Computed properties of RbK2V3Cl18 (Imm2)

RbK2V3Cl18 was derived from KVCl6 (F-43m; itself a constructed crystal) by replacing 33.3% of the K by Rb in an ordered pattern.

We optimised the atoms and lattice with plane-wave PBEsol in VASP, keeping the symmetry. We then ran the hybrid HSE06 (VASP) and r2SCAN (VASP) on the result. For comparison we relaxed it with the machine-learned potential SevenNet-0.

Computing times, on virtual CPUs of a shared Intel Xeon server
Method | k-points | One run
PBEsol (VASP) | 3×3×3 | 3.8 min on 6 CPUs
r2SCAN (VASP) | 3×3×3 | 8.7 min on 4 CPUs
HSE12 (VASP) | 2×2×2 | 17 min on 16 CPUs
HSE06 (VASP) | 2×2×2 | 16 min on 16 CPUs
SevenNet-0 | n/a | under 1 s on 1 CPU
One run is the wall time to compute the 24-atom cell from scratch, at fixed geometry with those k-points, plus any analysis of its bands, orbitals and charges, which differs between methods.

The crystal is orthorhombic, Imm2 (No. 44), with a = 6.850 Å, b = 20.452 Å, c = 9.573 Å. Its sites are Cl 2b (0, 1/2, 0.478), 4d (0, 0.1694, 0.489), 8e (0.233, 0.4220, 0.243), 8e (0.233, 0.2466, 0.253), 8e (0.233, 0.0908, 0.255), 2b (0, 1/2, 0.008), 4d (0, 0.1682, 0.018); Rb 2a (0, 0, 0.000); K 4d (0, 0.3322, 0.999); V 2b (0, 1/2, 0.242), 4d (0, 0.1688, 0.254).

Property | Method and value
Band gap (eV) | PBEsol gives 0.72, HSE06 gives 1.85, r2SCAN gives 0.95
Formation energy (eV/atom) | PBEsol gives −1.286, SevenNet-0 gives −1.358
Volume per atom (Å³) | PBEsol gives 27.94, SevenNet-0 gives 31.20
Bulk modulus (GPa) | SevenNet-0 gives 9

In PBEsol the gap is nearly direct in this ordered cell; the valence edge is mainly Cl p; the conduction edge is mainly V d.

At 0 K, SevenNet-0 finds no imaginary vibration in a supercell of 48 atoms.